Relaxed surfaces of Cu3S2Se2 (I213)

Miller indices refer to the conventional cell with roughly a = 8.3 Å. A slab's termination, or an adsorbate's site, needn't be the most stable one. Unless it was free, the lattice is the bulk crystal's, which may come from another functional.

A (111) slab (30 Cu, 20 S and 20 Se atoms), relaxed in r2SCAN with the first 23 atoms held:
70
Lattice="11.8708 0 0 5.9354 10.2804 0 0 0 25.13" pbc="T T F"
Cu 10.387 5.002 10.509
Cu 14.217 6.494 10.509
Cu 11.009 9.065 10.509
S 10.837 2.83 10.791
S 15.872 7.97 10.791
S 8.903 9.76 10.791
Cu 7.419 1.852 11.916
Cu 3.83 2.929 11.916
Cu 6.557 5.499 11.916
Se 14.792 5.113 12.405
Se 8.903 5.194 12.405
Se 11.917 10.254 12.405
Se 0 0 12.481
S 5.935 3.427 12.478
Cu 11.009 2.211 12.932
Cu 16.322 8.429 12.932
Cu 8.281 9.921 12.932
S 4.001 1.117 13.214
S 8.903 2.907 13.214
S 4.902 6.257 13.214
Cu 13.355 5.279 14.339
Cu 9.765 6.356 14.339
Cu 12.493 8.926 14.339
S 11.871 6.854 5.837
Cu 12.915 5.542 7.246
Cu 10.213 6.605 7.246
Cu 12.485 8.414 7.246
Se 11.897 3.488 7.667
Se 8.943 8.513 7.667
Se 14.772 8.559 7.667
Se 5.935 3.427 7.838
S 9.972 4.671 8.272
S 14.71 6.3 8.272
S 10.93 9.589 8.272
Cu 4.83 1.523 8.515
Cu 8.137 3.421 8.515
Cu 4.839 5.337 8.515
Cu 12.471 2.085 9.496
Cu 7.441 8.718 9.496
Cu 15.7 9.758 9.496
Se 2.953 1.706 9.998
Se 8.917 1.704 9.998
Se 5.936 6.87 9.998
S 0 0 10.119
Se 11.871 6.854 11.043
S 11.871 6.854 13.396
Se 5.935 3.427 14.888
Se 11.986 3.432 14.94
Se 8.85 8.464 14.94
Se 14.776 8.665 14.94
Cu 4.438 1.463 15.34
Cu 8.385 3.113 15.34
Cu 4.983 5.705 15.34
S 10.095 4.655 15.665
S 14.662 6.415 15.665
S 10.855 9.491 15.665
Cu 12.403 2.014 16.952
Cu 7.413 8.812 16.952
Cu 15.796 9.735 16.952
Se 2.937 1.699 17.169
Se 8.931 1.694 17.169
Se 5.939 6.888 17.169
S 0 0 17.745
Cu 10.968 4.848 17.697
Cu 14.059 7.074 17.697
Cu 10.586 8.638 17.697
S 10.652 2.696 18.233
S 16.081 7.877 18.233
S 8.879 9.989 18.233
Se 11.871 6.854 18.366

A (321) slab (30 Cu, 20 S and 20 Se atoms), relaxed in r2SCAN with the first 23 atoms held:
70
Lattice="7.2694 0 0 -2.4231 18.133 0 0 0 25.7364" pbc="T T F"
Cu -0.704 17.673 10.724
S 2.001 12.05 10.92
Cu 5.55 2.402 11.557
Se 3.616 3.845 11.666
Se -1.23 13.003 11.684
Cu 3.127 16.807 11.936
S -0.422 10.842 12.432
Cu -0.704 5.86 12.588
Cu 3.127 7.343 12.732
Se 1.268 0.648 12.823
S 6.112 0.648 12.823
Cu 1.719 3.019 12.914
S -0.422 3.66 12.873
Se 3.616 9.704 12.875
Cu 1.719 11.197 12.967
S 4.424 5.574 13.163
Cu -1.719 14.059 13.8
Se 1.193 6.527 13.927
Se 3.616 15.502 13.91
Cu 5.55 10.331 14.18
S 2.001 4.366 14.676
Cu -0.704 17.516 14.831
Cu 5.55 0.867 14.976
Se -1.292 16.547 7.402
Cu 0.454 15.19 7.861
S 1.447 13.301 8.03
Se 3.704 13.487 8.234
Se 1.349 4.361 8.282
S 5.083 4.168 8.425
S 1.871 0.363 8.521
Cu 0.709 2.171 8.536
Cu 4.033 0.534 8.702
Cu 4.175 15.741 8.739
S 2.064 16.502 8.714
Se 5.655 2.087 9.188
Cu -0.469 5.339 9.26
Cu 3.25 4.861 9.516
Se 1.165 10.322 9.543
Cu 2.814 8.83 9.938
Cu 0.632 13.669 10.229
S 3.648 6.929 10.343
Cu 4.147 12.343 10.333
S 4.44 17.276 10.253
Se 6.106 7.116 10.547
Cu -0.71 9.453 10.719
S 4.424 10.131 10.726
Se 1.157 16.05 10.797
S -0.011 15.513 13.948
Se 5.963 3.268 15.129
S -1.131 12.297 15.126
Cu 1.728 14.671 15.146
Se 1.241 12.272 15.158
Cu 4.075 4.875 15.259
S 4.422 17.104 15.447
Se 6.019 8.744 15.939
Cu 0.447 7.098 16.113
Se 3.566 0.112 16.152
Cu 0.379 4.396 16.236
Cu -0.6 15.231 16.159
Cu 4.1 7.799 16.92
Cu 3.554 15.495 16.889
Cu 1.511 10.743 16.971
S 1.455 16.147 17.019
Cu 5.412 11.938 17.197
Se 3.538 5.628 17.436
S -0.566 10.107 17.592
S 1.24 5.786 17.706
Se 5.262 14.246 17.746
S 2.786 9.195 18.014
Se 3.452 11.317 18.315
